Relaxed crystal structures

LiCoF4 (I41md), relaxed in r2SCAN:
{"group": "I4_1md", "cell": {"a": 6.529, "c": 5.907}, "sites": [["Co", "4a", 0, 0, 0], ["Li", "4a", 0, 0, 0.4815], ["F", "8b", 0, 0.3033, 0.0011], ["F", "8b", 0, 0.2961, 0.4645]]}

LiCoF4 (Cc), relaxed in r2SCAN:
{"group": "Cc", "cell": {"a": 5.928, "b": 9.243, "c": 5.414, "beta": 121.69}, "sites": [["Co", "4a", 0, 0.8725, 0], ["Li", "4a", 0.5223, 0.8822, 0.009], ["F", "4a", 0.8945, 0.775, 0.2115], ["F", "4a", 0.679, 0.9747, 0.8043], ["F", "4a", 0.147, 0.9723, 0.8079], ["F", "4a", 0.3525, 0.7766, 0.1989]]}

Li2CoOS (Pmma), relaxed in r2SCAN:
{"group": "Pmma", "cell": {"a": 5.448, "b": 3.796, "c": 5.534}, "sites": [["Co", "2a", 0, 0, 0], ["Li", "2c", 0, 0, 0.5], ["Li", "2f", 0.25, 0.5, 0.2568], ["O", "2e", 0.25, 0, 0.2572], ["S", "2f", 0.25, 0.5, 0.7797]]}

Li2CoS2 (I212121), relaxed in r2SCAN:
{"group": "I2_12_12_1", "cell": {"a": 5.561, "b": 5.703, "c": 10.705}, "sites": [["Co", "4c", 0, 0.25, 0.1324], ["Li", "4c", 0, 0.25, 0.6036], ["Li", "4c", 0, 0.25, 0.8645], ["S", "4a", 0.235, 0, 0.25], ["S", "4b", 0.25, 0.4637, 0]]}

LiNiCoF6 (P42nm), relaxed in r2SCAN:
{"group": "P4_2nm", "cell": {"a": 4.576, "c": 9.064}, "sites": [["Li", "2a", 0, 0, 0], ["Ni", "2a", 0, 0, 0.3362], ["Co", "2a", 0, 0, 0.6699], ["F", "4c", 0.305, 0.305, 0.0061], ["F", "4c", 0.3024, 0.3024, 0.3312], ["F", "4c", 0.2913, 0.2913, 0.6727]]}

Li2CoS2 (I212121), relaxed in PBEsol:
{"group": "I2_12_12_1", "cell": {"a": 5.397, "b": 5.665, "c": 10.416}, "sites": [["Co", "4c", 0, 0.25, 0.1306], ["Li", "4c", 0, 0.25, 0.6], ["Li", "4c", 0, 0.25, 0.8592], ["S", "4a", 0.2155, 0, 0.25], ["S", "4b", 0.25, 0.4563, 0]]}

LiCoSeS (I212121), relaxed in r2SCAN:
{"group": "I2_12_12_1", "cell": {"a": 5.681, "b": 5.644, "c": 10.083}, "sites": [["Co", "4c", 0, 0.25, 0.1332], ["Li", "4c", 0, 0.25, 0.6409], ["S", "4a", 0.2068, 0, 0.25], ["Se", "4b", 0.25, 0.4671, 0]]}

LiCoCl3 (R3c), relaxed in r2SCAN:
{"group": "R3c", "cell": {"a": 6.226, "c": 16.76}, "sites": [["Li", "6a", 0, 0, 0], ["Co", "6a", 0, 0, 0.1947], ["Cl", "18b", 0.0287, 0.3439, 0.2691]]}

LiCoF4 (P21), relaxed in r2SCAN:
{"group": "P2_1", "cell": {"a": 4.602, "b": 4.602, "c": 5.977, "beta": 91.24}, "sites": [["Co", "2a", 0.2458, 0, 0.8667], ["Li", "2a", 0.2633, -0.007, 0.3817], ["F", "2a", 0.0562, 0.802, 0.6458], ["F", "2a", 0.4435, 0.1931, 0.6374], ["F", "2a", 0.4464, 0.1957, 0.1055], ["F", "2a", 0.0504, 0.8023, 0.1142]]}

LiCoSCl (I212121), relaxed in r2SCAN:
{"group": "I2_12_12_1", "cell": {"a": 5.5, "b": 5.513, "c": 10.6}, "sites": [["Co", "4c", 0, 0.25, 0.1406], ["Li", "4c", 0, 0.25, 0.6274], ["S", "4a", 0.2355, 0, 0.25], ["Cl", "4b", 0.25, 0.4739, 0]]}

Li2CoOSe (Pmma), relaxed in r2SCAN:
{"group": "Pmma", "cell": {"a": 5.561, "b": 3.918, "c": 5.619}, "sites": [["Co", "2a", 0, 0, 0], ["Li", "2c", 0, 0, 0.5], ["Li", "2f", 0.25, 0.5, 0.2581], ["O", "2e", 0.25, 0, 0.2506], ["Se", "2f", 0.25, 0.5, 0.769]]}
